Relaxed structures: Ti on CdZnTe2(110)

The contact is strained to fit the semiconductor's face, in one or more orientations, and the learned potential PET-MAD chose the terminations. DFT then relaxed each cell, with the semiconductor's middle held.

A periodic cell with two interfaces (Cd15Te37Ti64Zn17), relaxed in r2SCAN:
133
Lattice="4.4678 6.3763 0 -8.9355 6.3763 0 -2.5137 3.7729 38.3389" pbc="T T T"
Zn -4.468 6.376 1.117
Zn 0 6.376 1.117
Te -6.702 7.841 1.117
Te -2.234 7.841 1.117
Te 2.234 7.841 1.117
Zn -4.468 12.753 1.117
Cd -2.234 3.188 3.351
Te -4.468 4.912 3.351
Te 0 4.912 3.351
Cd -6.702 9.565 3.351
Cd -2.234 9.564 3.351
Te -4.468 11.288 3.351
Zn -4.468 6.376 5.585
Zn 0 6.376 5.585
Te -6.702 7.841 5.585
Te -2.234 7.841 5.585
Te 2.234 7.841 5.585
Zn -4.468 12.753 5.585
Cd -2.256 3.292 7.658
Te -4.592 11.322 7.735
Te 0.131 4.767 7.751
Cd -2.17 9.755 7.757
Te -4.373 5.1 7.958
Cd -6.645 9.321 7.967
Te -6.816 7.26 10.074
Te -1.29 7.682 10.149
Te -2.023 2.031 10.318
Zn -0.724 4.938 10.252
Ti -4.084 6.96 10.267
Zn -5.009 12.286 10.358
Te -3.959 9.704 10.695
Ti 0.228 8.928 12.293
Ti -2.024 11.435 12.332
Te -3.605 5.431 12.396
Ti -1.484 3.503 12.54
Ti -8.452 7.449 12.451
Ti -5.494 8.032 12.477
Te -7.541 10.217 12.471
Ti -0.659 6.191 12.606
Ti 2.147 6.704 12.55
Ti -2.526 8.495 12.645
Ti -4.834 11.115 12.842
Ti -6.915 6.534 14.646
Ti -0.404 10.585 14.643
Ti -4.022 7.149 14.719
Ti 1.706 8.436 14.711
Ti -3.121 10.094 14.749
Ti -1.999 4.947 14.815
Ti 1.043 5.43 14.769
Ti -0.978 7.795 14.816
Ti -8.884 9.091 14.831
Ti -6.072 9.389 14.825
Ti -5.254 12.743 14.941
Ti -4.715 10.804 16.912
Ti -3.585 5.687 17.009
Ti -0.668 6.148 17.041
Ti -8.327 7.486 17.045
Ti -5.522 7.85 17.045
Ti -2.744 8.494 17.014
Ti 0.136 9.206 17.031
Ti -1.954 11.439 16.997
Ti -1.5 3.253 17.085
Ti -7.61 10.369 17.062
Ti 2.024 6.92 17.174
Ti -1.097 7.818 19.238
Ti -5.134 12.39 19.18
Ti -1.98 4.984 19.275
Ti -6.832 6.725 19.296
Ti -3.98 7.236 19.34
Ti -8.834 8.915 19.334
Ti -5.965 9.559 19.251
Ti -3.154 10.164 19.29
Ti -0.377 10.815 19.265
Ti 0.825 5.413 19.353
Ti 1.692 8.565 19.392
Ti -6.817 13.105 21.375
Ti -2.628 8.471 21.535
Ti -0.031 9.181 21.489
Ti -4.827 10.837 21.529
Ti -1.323 3.515 21.577
Ti -3.517 5.462 21.617
Ti -0.797 6.286 21.645
Ti -8.481 7.385 21.627
Ti -7.449 10.123 21.595
Ti -1.9 11.568 21.618
Ti -5.546 8.032 21.68
Ti 1.748 8.486 23.457
Ti -3.17 10.088 23.597
Ti -5.405 12.528 23.649
Ti -3.806 7.321 23.707
Ti -8.061 11.902 23.656
Ti -0.401 10.533 23.818
Ti -6.84 6.658 23.926
Ti -2.1 4.995 23.972
Ti -1.046 7.784 23.974
Te -8.793 9.002 24
Ti -5.92 9.615 23.979
Zn -7.081 13.306 25.667
Zn 0.882 9.468 25.817
Te -4.709 5.969 25.879
Zn -2.117 9.328 25.916
Te -4.169 11.463 25.879
Te -0.613 5.796 26.113
Te -6.986 8.912 28.078
Te 1.99 8.662 28.2
Cd -4.525 13.373 28.228
Cd -4.837 7.215 28.49
Te -2.487 8.755 28.479
Cd -0.281 7.08 28.669
Zn -6.961 10.038 30.438
Zn -2.539 3.756 30.519
Te -4.739 5.262 30.505
Te -4.794 11.668 30.478
Zn -2.548 10.272 30.616
Te -9.208 11.508 30.611
Cd -4.748 6.961 32.754
Cd -0.28 6.961 32.754
Te -6.982 8.685 32.754
Te -2.514 8.685 32.754
Cd -4.748 13.337 32.754
Te -6.982 15.061 32.754
Zn -2.514 3.773 34.988
Te -4.748 5.237 34.988
Zn -6.982 10.149 34.988
Zn -2.514 10.149 34.988
Te -9.215 11.614 34.988
Te -4.748 11.614 34.988
Cd -4.748 6.961 37.222
Cd -0.28 6.961 37.222
Te -6.982 8.685 37.222
Te -2.514 8.685 37.222
Cd -4.748 13.337 37.222
Te -6.982 15.061 37.222

A periodic cell with two interfaces (Cd21Te49Ti88Zn23), relaxed in r2SCAN:
181
Lattice="-8.9355 0 0 -4.4678 -12.7527 0 4.6434 2.7655 38.974" pbc="T T T"
Te -11.169 -11.288 1.117
Te -6.702 -11.288 1.117
Zn -8.935 -6.376 1.117
Zn -4.468 -6.376 1.117
Te -6.702 -4.912 1.117
Te -2.234 -4.912 1.117
Zn -4.468 0 1.117
Zn 0 0 1.117
Cd -11.169 -9.565 3.351
Cd -6.702 -9.565 3.351
Te -8.935 -7.841 3.351
Te -4.468 -7.841 3.351
Cd -6.702 -3.188 3.351
Cd -2.234 -3.188 3.351
Te -8.935 -1.464 3.351
Te -4.468 -1.464 3.351
Te -11.169 -11.288 5.585
Te -6.702 -11.288 5.585
Zn -8.935 -6.376 5.585
Zn -4.468 -6.376 5.585
Te -6.702 -4.912 5.585
Te -2.234 -4.912 5.585
Zn -4.468 0 5.585
Zn 0 0 5.585
Cd -6.643 -9.312 7.572
Cd -11.246 -9.368 7.679
Cd -6.766 -3.153 7.683
Te -4.395 -1.661 7.75
Te -8.942 -7.785 7.809
Te -4.482 -7.595 7.832
Te 0.001 -1.423 7.848
Cd -2.088 -3.306 7.912
Te -2.115 -5.175 10.128
Te -7.4 -4.312 10.336
Zn -8.008 -1.131 10.449
Zn -8.953 -7.076 10.506
Zn -4.6 -6.12 10.468
Cd -5.21 -1.724 10.491
Te -4.722 -11.435 10.587
Te -8.533 -11.624 10.704
Te -2.44 -9.04 10.72
Te -6.544 -8.366 10.768
Ti -9.2 -5.046 12.455
Ti -6.442 -10.42 12.628
Ti -6.183 -5.28 12.598
Te -1.725 -2.568 12.621
Ti -6.263 -0.055 12.597
Ti -9.483 -10.03 12.657
Ti -4.692 -7.756 12.684
Ti -1.717 -7.333 12.674
Ti -3.346 -5.038 12.739
Ti -7.734 -2.621 12.725
Ti -0.348 -0.203 12.767
Ti -3.396 -10.305 12.936
Zn -4.907 -2.723 12.875
Ti -7.896 -7.603 13.022
Ti -3.379 -0.204 13.018
Ti -7.81 -9.619 14.946
Ti -10.719 -9.21 14.948
Ti -7.736 -4.497 14.881
Ti -5.032 -9.337 14.977
Ti -3.399 -6.929 14.959
Ti -6.167 -6.791 14.967
Ti -4.946 -4.276 15.043
Ti -1.694 -4.323 14.987
Ti -3.267 -2.026 15.004
Ti -6.149 -1.651 14.971
Ti 1.171 0.621 14.97
Ti -1.633 0.843 14.981
Ti -5.011 0.935 14.97
Ti -9.435 -6.75 15.08
Ti -0.399 -1.769 15.066
Ti -3.355 -10.284 17.147
Ti -3.332 -0.065 17.056
Ti -7.767 -7.74 17.162
Ti -3.304 -5.164 17.19
Ti -7.725 -2.658 17.162
Ti -6.392 -10.223 17.312
Ti -9.294 -10.14 17.327
Ti -4.789 -7.619 17.347
Ti -6.379 -5.138 17.325
Ti -0.307 -5.047 17.331
Ti -1.903 -2.594 17.332
Ti -4.801 -2.501 17.305
Ti -6.401 -0.023 17.345
Ti -0.317 -0.009 17.347
Ti -1.947 -7.637 17.364
Ti -4.769 0.779 19.425
Ti -4.785 -9.405 19.499
Ti -1.973 -9.424 19.522
Ti -9.266 -6.918 19.516
Ti -6.388 -6.836 19.544
Ti -4.779 -4.274 19.492
Ti -1.908 -4.326 19.531
Ti -6.38 -1.758 19.539
Ti -0.299 -1.793 19.517
Ti -1.925 0.789 19.463
Ti -7.783 -9.288 19.619
Ti -7.806 -4.229 19.636
Ti -3.317 -1.673 19.558
Ti 1.074 0.925 19.632
Ti -3.354 -6.77 19.681
Ti -9.383 -10.234 21.743
Ti -6.184 -10.247 21.804
Ti -0.469 -5.281 21.808
Ti -6.298 0.064 21.773
Ti -3.358 0.081 21.762
Ti -4.989 -7.751 21.893
Ti -6.169 -5.076 21.855
Ti -3.411 -4.973 21.873
Ti -1.727 -2.676 21.924
Ti -4.846 -2.504 21.851
Ti 1.11 -2.479 21.901
Ti -0.505 -0.188 21.874
Ti -3.439 -10.062 22.001
Ti -1.731 -7.731 21.986
Ti -7.798 -7.482 21.957
Ti -7.817 -9.411 23.874
Ti -7.895 -4.452 23.899
Ti -4.744 0.829 23.946
Ti -3.392 -6.749 23.977
Ti -6.311 -1.576 24.028
Ti -3.19 -1.596 23.993
Ti 0.925 0.702 23.967
Ti -1.922 0.97 23.995
Ti -1.751 -4.532 24.074
Ti -1.764 -9.619 24.168
Ti -6.236 -6.603 24.159
Ti -4.791 -4.094 24.151
Ti -4.903 -9.263 24.304
Ti -0.306 -1.931 24.251
Ti -0.378 -7.009 24.394
Te -6.768 -3.247 26.142
Te 2.573 0.456 26.071
Zn -8.336 -10.675 26.167
Te -2.801 -3.214 26.198
Te -1.107 -0.176 26.192
Te -6.984 -8.151 26.289
Te -2.525 -8.073 26.289
Zn -4.451 -5.694 26.293
Zn -0.159 -4.804 26.276
Te -0.07 -5.207 28.926
Te -4.082 1.466 28.889
Cd -2.263 -6.957 28.996
Cd -6.803 -6.922 28.978
Te -4.517 -5.319 28.988
Te 0.308 1.689 28.979
Cd -1.777 -0.098 29.199
Cd 2.48 0.006 29.166
Te -6.566 -2.121 31.033
Zn -4.361 -3.618 31.115
Zn 0.13 -3.633 31.117
Te -2.093 -2.153 31.07
Zn -8.667 -9.979 31.189
Te -1.971 -8.56 31.237
Te -6.487 -8.533 31.227
Zn -4.221 -9.941 31.266
Cd -6.526 -6.799 33.389
Cd -2.058 -6.799 33.389
Te -4.292 -5.075 33.389
Te 0.176 -5.075 33.389
Cd -2.058 -0.423 33.389
Cd 2.409 -0.423 33.389
Te -4.292 1.301 33.389
Te 0.176 1.301 33.389
Zn -8.76 -9.987 35.623
Zn -4.292 -9.987 35.623
Te -6.526 -8.523 35.623
Te -2.058 -8.523 35.623
Zn -4.292 -3.611 35.623
Zn 0.176 -3.611 35.623
Te -2.058 -2.146 35.623
Te 2.409 -2.146 35.623
Cd -6.526 -6.799 37.857
Cd -2.058 -6.799 37.857
Te -4.292 -5.075 37.857
Te 0.176 -5.075 37.857
Cd -2.058 -0.423 37.857
Cd 2.409 -0.423 37.857
Te -4.292 1.301 37.857
Te 0.176 1.301 37.857

A periodic cell with two interfaces (Cd15Te37Ti65Zn14), relaxed in r2SCAN:
131
Lattice="4.4678 6.3763 0 -8.9355 6.3763 0 4.3472 -2.5559 38.9806" pbc="T T T"
Zn -4.468 6.376 1.117
Zn 0 6.376 1.117
Zn 4.468 6.376 1.117
Te -6.702 7.841 1.117
Te -2.234 7.841 1.117
Te 2.234 7.841 1.117
Cd -2.234 3.188 3.351
Cd 2.234 3.188 3.351
Te -4.468 4.912 3.351
Te 0 4.912 3.351
Cd -2.234 9.564 3.351
Te -4.468 11.288 3.351
Zn -4.468 6.376 5.585
Zn 0 6.376 5.585
Zn 4.468 6.376 5.585
Te -6.702 7.841 5.585
Te -2.234 7.841 5.585
Te 2.234 7.841 5.585
Cd -2.292 9.774 7.601
Te -4.464 4.973 7.745
Te 4.417 4.982 7.701
Cd 2.367 3.122 7.849
Cd -2.202 3.303 7.784
Te 0.15 4.886 7.929
Zn 0.7 6.164 10.318
Zn -4.571 5.548 10.405
Te -2.112 6.873 10.405
Te 2.755 1.834 10.519
Te -3.527 2.843 10.669
Te 3.591 6.765 10.704
Te -2.639 10.469 10.676
Ti -2.854 5.22 12.542
Ti -3.324 8.355 12.511
Te -0.05 4.144 12.614
Ti -0.383 7.16 12.627
Ti 0.575 1.363 12.74
Ti -5.758 6.472 12.65
Ti -0.813 10.099 12.667
Ti 4.986 5.012 12.779
Ti 2.134 5.947 12.811
Ti -2.184 2.375 12.932
Ti 2.695 3.197 12.868
Ti -3.973 6.649 14.765
Ti -1.655 8.379 14.781
Ti 2.126 1.346 14.93
Ti -3.679 3.807 14.871
Ti -6.46 4.947 14.87
Ti -1.235 5.406 14.901
Ti -4.376 9.526 14.884
Ti 3.885 6.175 14.959
Ti 1.168 7.283 15.038
Ti -0.567 2.599 15.081
Ti 1.571 4.463 15.057
Ti 0.442 1.311 17.241
Ti -2.48 2.59 17.19
Ti 2.778 3.124 17.198
Ti 5.294 4.875 17.152
Ti -2.942 5.406 17.209
Ti -5.624 6.517 17.233
Ti -0.554 7.125 17.181
Ti -3.244 8.245 17.19
Ti -0.877 9.953 17.221
Ti 0.069 4.328 17.313
Ti 2.527 5.997 17.341
Ti 2.095 1.481 19.433
Ti -0.85 2.572 19.426
Ti 4.494 3.216 19.361
Ti 1.212 7.336 19.425
Ti -3.666 3.82 19.461
Ti -1.281 5.464 19.476
Ti 4.222 6.109 19.529
Ti -1.598 8.331 19.505
Ti -2.041 11.227 19.482
Ti -4.105 6.753 19.591
Ti 1.803 4.362 19.686
Ti 0.381 5.729 21.749
Ti 3.54 1.847 21.764
Ti 0.719 2.676 21.788
Ti -1.947 3.615 21.813
Ti 3.778 4.494 21.77
Ti -4.858 5.021 21.75
Ti 2.894 7.117 21.827
Ti -0.042 8.575 21.809
Ti -2.835 9.4 21.79
Ti 1.524 -0.051 21.876
Ti -2.373 6.503 21.856
Ti 1.931 4.608 23.699
Ti -4.394 6.734 23.848
Ti -3.644 3.909 23.943
Ti -0.789 2.309 24.032
Ti -1.013 5.155 23.964
Ti 1.088 7.405 23.98
Ti -1.711 7.981 24.044
Ti -1.964 10.924 23.957
Ti 1.946 1.737 24.103
Ti 4.551 3.097 24.108
Ti 4.48 6.034 24.107
Te 0.64 3.643 25.868
Te -2.702 6.002 25.903
Te 2.675 6.559 25.993
Te 2.25 -0.118 26.069
Te -0.423 9.146 26.076
Cd -3.02 6.776 28.6
Te 4.38 2.705 28.73
Cd 2.111 1.039 28.783
Cd 2.671 6.436 28.804
Te -0.329 2.385 29.017
Te 2.084 -0.958 31.009
Te -2.347 5.385 31.024
Zn 4.378 3.73 31.126
Zn -0.162 3.711 31.176
Te 2.064 5.195 31.194
Zn -4.624 4.303 31.654
Cd 2.113 0.632 33.396
Te -0.121 2.356 33.396
Te 4.347 2.356 33.396
Cd -2.354 7.009 33.396
Cd 2.113 7.009 33.396
Te -0.121 8.732 33.396
Zn -4.588 3.82 35.63
Zn -0.121 3.82 35.63
Zn 4.347 3.82 35.63
Te -2.354 5.285 35.63
Te 2.113 5.285 35.63
Te 6.581 5.285 35.63
Cd 2.113 0.632 37.864
Te -0.121 2.356 37.864
Te 4.347 2.356 37.864
Cd -2.354 7.009 37.864
Cd 2.113 7.009 37.864
Te -0.121 8.732 37.864
